Relaxed point defects in PbO (P4/nmm)

Each is one defect in a periodic cell, named by the atoms that it adds and removes. Nearby atoms may have rearranged, and its site needn't be the most stable one. Unless it was free, the lattice is the bulk crystal's, which may come from another functional.

Tl in place of one Pb atom (O24Pb23Tl, charge +1), loosely relaxed in r2SCAN+rVV10:
48
Lattice="7.9572 -3.9786 5.0116 3.9786 7.9572 -5.0116 -3.9786 7.9572 5.0116" pbc="T T T"
Pb 2.976 2.968 -1.188
Pb 3.014 6.997 -1.186
Pb 6.932 7 -1.175
Pb 2.993 10.927 -1.174
O 1.002 3.024 -0.027
O 4.981 2.986 -0.012
O 8.937 2.994 0.036
O 3.017 4.989 -0.021
O 6.969 5.006 -0.006
O 10.92 4.986 0.021
O 1.006 6.964 -0.026
O 4.973 6.986 0.048
O 3 8.967 0.039
O 6.954 8.96 0.042
O 0.983 10.945 -0.007
O 4.969 10.942 0.027
O 3.004 12.916 0.019
O 0.979 14.887 -0.001
Tl 1.026 1.009 1.249
Pb 4.976 0.984 1.159
Pb 1.014 4.977 1.164
Pb 4.979 4.963 1.188
Pb 8.953 4.998 1.197
Pb 0.979 8.947 1.188
Pb 4.973 8.969 1.237
Pb 0.991 12.93 1.19
Pb 6.98 -1.011 3.846
Pb 2.941 2.94 3.813
Pb 6.972 2.974 3.791
Pb -1.023 6.959 3.839
Pb 2.984 6.955 3.795
Pb 6.949 6.968 3.824
Pb 2.993 10.954 3.815
Pb 6.958 10.964 3.872
O 4.953 -0.959 5.003
O 6.97 0.998 5.005
O 4.946 2.965 4.955
O 2.986 4.936 4.968
O 6.952 4.959 4.992
O 0.999 6.942 4.983
O 4.952 6.942 5.012
O -0.947 8.94 4.972
O 2.99 8.948 4.985
O 6.943 8.953 5.028
Pb 4.991 1.013 6.192
Pb 4.963 4.948 6.17
Pb 1.014 4.987 6.192
Pb 4.955 8.941 6.207

One O vacancy (O31Pb32), relaxed in r2SCAN+rVV10:
63
Lattice="-7.9569 -7.9569 0 7.9569 -7.9569 0 0 23.8708 10.0267" pbc="T T T"
O 0.989 -12.924 0
O -0.995 -10.941 0
O -2.978 -8.957 0
O 1.001 -8.946 0
O 4.967 -8.946 0
O -1.015 -6.962 0.033
O 2.984 -6.962 0
O 6.983 -6.962 0.033
O -2.978 -4.967 0
O 1.001 -4.979 0
O 4.967 -4.979 0
O -0.995 -2.984 0
O 0.989 -1 0
Pb 1.004 -10.931 1.179
Pb -3.045 -6.962 1.163
Pb 0.995 -6.962 1.193
Pb 4.973 -6.962 1.193
Pb -2.994 -2.974 1.179
Pb 1.004 -2.993 1.179
Pb 4.963 -2.993 1.179
Pb 1.056 0.995 1.163
Pb -1.035 -4.975 3.825
Pb -4.973 -0.967 3.826
Pb -0.954 -0.993 3.825
Pb 2.984 -1.025 3.837
Pb -4.973 2.957 3.826
Pb -0.954 2.982 3.825
Pb 2.984 3.014 3.837
Pb -1.035 6.964 3.825
O -2.958 -0.971 4.985
O 1.018 -1.02 5.042
O -0.949 0.995 5.012
O 2.984 0.995 4.978
O -6.988 2.96 4.985
O -2.958 2.96 4.985
O 1.018 3.01 5.042
O 4.95 3.01 5.042
O -4.973 4.927 5.014
O -0.995 4.973 5.013
O 2.984 5.019 5.014
O 6.962 4.973 5.013
O -3.007 6.937 5.042
O 0.969 6.986 4.985
O -1.04 8.952 5.012
O 2.984 8.952 5.049
Pb 1.022 0.995 6.201
Pb -2.986 4.933 6.202
Pb 0.996 5.014 6.202
Pb 4.971 5.014 6.202
Pb -3.011 8.952 6.201
Pb 0.964 8.952 6.19
Pb 5.004 8.952 6.19
Pb 0.996 12.89 6.202
Pb -1.004 6.972 8.847
Pb -4.973 10.941 8.834
Pb -1.004 10.931 8.847
Pb -0.985 14.929 8.847
Pb 2.984 14.919 8.834
Pb -0.985 18.888 8.847
Pb 2.984 10.88 8.864
Pb -4.973 14.98 8.864
O 2.984 12.91 9.993
O -4.973 12.95 9.993
